Relaxed structures from a DFT study of one Xe atom on free-standing graphene with a ten-atom hole (two fused rings) whose 8 rim atoms each carry one H

They can include metastable forms, forms that only their symmetry keeps from distorting, and reference structures, such as a clean host or a free molecule. Many lattices were held, and may come from another functional. Learned potentials proposed many of the starting structures, and made any amorphous part.

A sheet (86 C, 8 H and 1 Xe atoms), relaxed in r2SCAN+rVV10:
95
Lattice="14.7362 8.508 0 -14.7362 8.508 0 0 0 14" pbc="T T F"
H -0.973 1.916 5.682
C -1.886 2.498 5.733
C -11.63 8.126 5.74
H 12.588 8.391 5.671
H -12.589 8.626 5.689
C 11.629 8.891 5.729
C 1.886 14.519 5.734
H 0.973 15.1 5.679
C -3.09 1.785 5.75
C -4.318 2.493 5.804
C 3.119 2.512 5.844
H 0.615 2.878 5.849
C -6.756 3.901 5.848
C -4.304 3.905 5.823
C -1.848 3.879 5.788
C 3.086 3.904 5.848
C 5.529 3.902 5.838
C 0.617 3.956 5.837
C -7.981 4.608 5.849
C -5.532 4.614 5.844
C -3.075 4.605 5.819
C -0.599 4.613 5.815
C 1.838 4.623 5.846
C 4.305 4.616 5.842
C 6.76 4.61 5.838
C -10.418 6.016 5.808
C -7.974 6.024 5.846
C -3.072 6.023 5.836
C -0.612 6.032 5.827
C 1.846 6.037 5.842
C 4.303 6.038 5.845
C 6.759 6.032 5.839
C 9.206 6.022 5.826
C -11.646 6.724 5.756
C -9.203 6.733 5.827
C -4.297 6.731 5.848
C -1.843 6.737 5.832
C 0.615 6.739 5.837
C 3.077 6.745 5.846
C 5.528 6.743 5.845
C 7.98 6.735 5.831
C 10.442 6.72 5.816
C -9.209 8.148 5.823
C -1.843 8.148 5.84
C -6.759 8.153 5.849
C -4.3 8.15 5.85
C 0.613 8.159 5.838
C 3.075 8.16 5.845
C 5.529 8.158 5.849
C 7.984 8.159 5.836
C 10.453 8.17 5.787
C -10.454 8.847 5.795
C -7.984 8.858 5.839
C -3.075 8.857 5.847
C -0.613 8.858 5.839
C 1.843 8.869 5.84
C 4.3 8.867 5.849
C 6.759 8.864 5.847
C 9.209 8.869 5.819
C -10.442 10.297 5.821
C -7.98 10.282 5.834
C -5.528 10.274 5.847
C -3.077 10.272 5.847
C -0.615 10.278 5.838
C 1.843 10.28 5.833
C 4.297 10.286 5.848
C 6.755 10.284 5.85
C 9.202 10.284 5.823
C -9.206 10.995 5.829
C -6.759 10.985 5.841
C -4.303 10.979 5.847
C -1.845 10.98 5.843
C 0.612 10.985 5.828
C 3.072 10.993 5.837
C 7.974 10.993 5.843
C -6.76 12.407 5.839
C -4.305 12.401 5.843
C -1.838 12.394 5.849
C 0.599 12.404 5.817
C 3.075 12.411 5.821
C 5.532 12.403 5.845
C -5.529 13.115 5.837
C -3.086 13.113 5.849
C -0.617 13.062 5.841
C 1.848 13.138 5.79
C 4.304 13.112 5.826
C -3.118 14.505 5.842
H 2.186 1.972 5.862
C -5.527 6.025 5.851
C -6.755 6.733 5.852
C -5.529 8.859 5.85
C 5.527 10.992 5.85
H -0.615 14.139 5.857
H -2.186 15.046 5.86
Xe -0.105 16.853 8.329

A sheet (86 C, 8 H and 1 Xe atoms), relaxed in r2SCAN+rVV10:
95
Lattice="14.7362 8.508 0 -14.7362 8.508 0 0 0 14" pbc="T T F"
C -11.646 6.724 5.737
C -11.629 8.125 5.716
H -12.588 8.625 5.659
C 1.886 14.519 5.716
H 0.973 15.099 5.659
C -3.089 1.784 5.805
H -0.972 1.914 5.753
C -4.317 2.493 5.842
C -1.885 2.496 5.791
C 3.118 2.511 5.84
C -1.847 3.878 5.831
C 5.529 3.902 5.845
C -0.598 4.612 5.849
C -10.418 6.015 5.798
C -7.974 6.024 5.846
C -9.203 6.733 5.82
C 10.442 6.719 5.848
C -9.21 8.147 5.816
C 10.454 8.17 5.831
H 12.591 8.391 5.752
C -10.454 8.846 5.781
C -7.984 8.857 5.837
C 1.843 8.869 5.849
C 11.63 8.891 5.79
C -10.442 10.297 5.814
C -7.98 10.282 5.836
C -0.615 10.278 5.845
C 1.843 10.279 5.837
C -9.206 10.994 5.83
C -6.759 10.985 5.848
C 0.612 10.985 5.83
C 3.073 10.993 5.838
C 0.599 12.404 5.812
C 3.075 12.412 5.816
C 5.532 12.403 5.846
C -0.617 13.061 5.836
C 1.848 13.138 5.78
C 4.304 13.112 5.821
H -0.614 14.139 5.846
H 2.186 1.971 5.851
H 0.616 2.877 5.88
C -6.755 3.901 5.862
C -4.304 3.905 5.853
C 3.086 3.903 5.855
C 0.617 3.955 5.864
C -7.981 4.608 5.853
C -5.532 4.614 5.862
C -3.075 4.605 5.851
C 1.838 4.623 5.863
C 4.305 4.616 5.852
C 6.76 4.61 5.851
C -5.527 6.025 5.862
C -3.072 6.023 5.859
C -0.612 6.032 5.852
C 1.846 6.036 5.858
C 4.303 6.038 5.858
C 6.759 6.031 5.856
C 9.206 6.022 5.851
C -6.755 6.733 5.856
C -4.297 6.73 5.862
C -1.842 6.737 5.855
C 0.615 6.739 5.856
C 3.077 6.745 5.858
C 5.529 6.743 5.859
C 7.981 6.735 5.855
C -4.3 8.149 5.861
C -1.843 8.148 5.856
C -6.759 8.152 5.852
C 0.613 8.159 5.853
C 3.075 8.16 5.856
C 5.529 8.158 5.862
C 7.985 8.158 5.859
C -5.529 8.858 5.857
C -3.075 8.857 5.858
C -0.613 8.858 5.852
C 4.3 8.867 5.858
C 6.759 8.864 5.864
C 9.21 8.869 5.851
C -5.528 10.274 5.854
C -3.077 10.272 5.857
C 4.297 10.286 5.853
C 6.755 10.283 5.863
C 9.203 10.283 5.854
C -4.303 10.979 5.857
C -1.845 10.98 5.851
C 5.528 10.991 5.856
C 7.974 10.992 5.862
C -6.76 12.406 5.851
C -4.305 12.4 5.857
C -1.837 12.394 5.853
C -5.528 13.114 5.855
C -3.085 13.113 5.861
C -3.118 14.505 5.864
H -2.186 15.045 5.881
Xe 0.043 16.978 8.341

A sheet (86 C, 8 H and 1 Xe atoms), relaxed in r2SCAN+rVV10:
95
Lattice="14.7362 8.508 0 -14.7362 8.508 0 0 0 14" pbc="T T F"
Xe -0.018 0.024 5.671
H 2.186 1.971 8.149
C -4.318 2.493 8.213
C 3.118 2.512 8.164
H 0.615 2.877 8.168
C -6.755 3.9 8.171
C -4.304 3.904 8.194
C -1.847 3.878 8.226
C 3.086 3.903 8.162
C 5.529 3.902 8.169
C 0.617 3.955 8.178
C -7.981 4.607 8.166
C -5.532 4.613 8.175
C -3.075 4.604 8.197
C -0.598 4.612 8.198
C 1.838 4.622 8.166
C 4.305 4.616 8.165
C 6.76 4.609 8.17
C -10.419 6.015 8.192
C -7.974 6.024 8.167
C -5.527 6.025 8.167
C -3.072 6.023 8.179
C -0.612 6.031 8.184
C 1.845 6.036 8.168
C 4.303 6.037 8.164
C 6.759 6.031 8.171
C 9.206 6.022 8.186
C -11.647 6.724 8.232
C -9.203 6.733 8.179
C -6.755 6.733 8.164
C -4.297 6.73 8.168
C -1.842 6.736 8.18
C 0.615 6.738 8.173
C 3.077 6.744 8.164
C 5.528 6.742 8.166
C 7.981 6.734 8.181
C 10.442 6.719 8.2
C -11.63 8.125 8.247
C -9.21 8.147 8.18
C -4.3 8.149 8.164
C -1.843 8.147 8.17
C -6.759 8.152 8.163
C 0.613 8.159 8.169
C 3.075 8.16 8.164
C 5.529 8.158 8.165
C 7.984 8.158 8.18
C 10.454 8.169 8.227
C -10.454 8.846 8.202
C -7.984 8.857 8.169
C -5.529 8.858 8.163
C -3.075 8.856 8.166
C -0.613 8.857 8.169
C 1.843 8.868 8.167
C 4.3 8.867 8.163
C 6.759 8.864 8.169
C 9.21 8.868 8.198
C -10.442 10.297 8.182
C -7.981 10.281 8.172
C -5.528 10.273 8.164
C -3.077 10.271 8.164
C -0.615 10.277 8.168
C 1.842 10.279 8.171
C 4.297 10.286 8.164
C 6.755 10.283 8.167
C 9.203 10.283 8.195
C -9.206 10.994 8.175
C -6.759 10.985 8.167
C -4.303 10.978 8.164
C -1.845 10.98 8.166
C 0.612 10.984 8.175
C 3.072 10.993 8.169
C 5.527 10.991 8.164
C 7.974 10.992 8.175
C -6.76 12.406 8.17
C -4.305 12.4 8.169
C -1.838 12.393 8.163
C 0.599 12.403 8.183
C 3.075 12.411 8.181
C 5.532 12.402 8.167
C -5.529 13.114 8.174
C -3.086 13.112 8.167
C -0.617 13.061 8.167
C 1.848 13.138 8.203
C 4.304 13.111 8.179
H -0.616 14.139 8.154
C -3.118 14.504 8.179
C 1.885 14.519 8.246
H -2.186 15.045 8.168
C -3.09 1.784 8.263
H -0.972 1.915 8.328
C -1.885 2.497 8.28
H 12.59 8.39 8.329
H -12.59 8.625 8.286
C 11.63 8.89 8.281
H 0.972 15.101 8.285
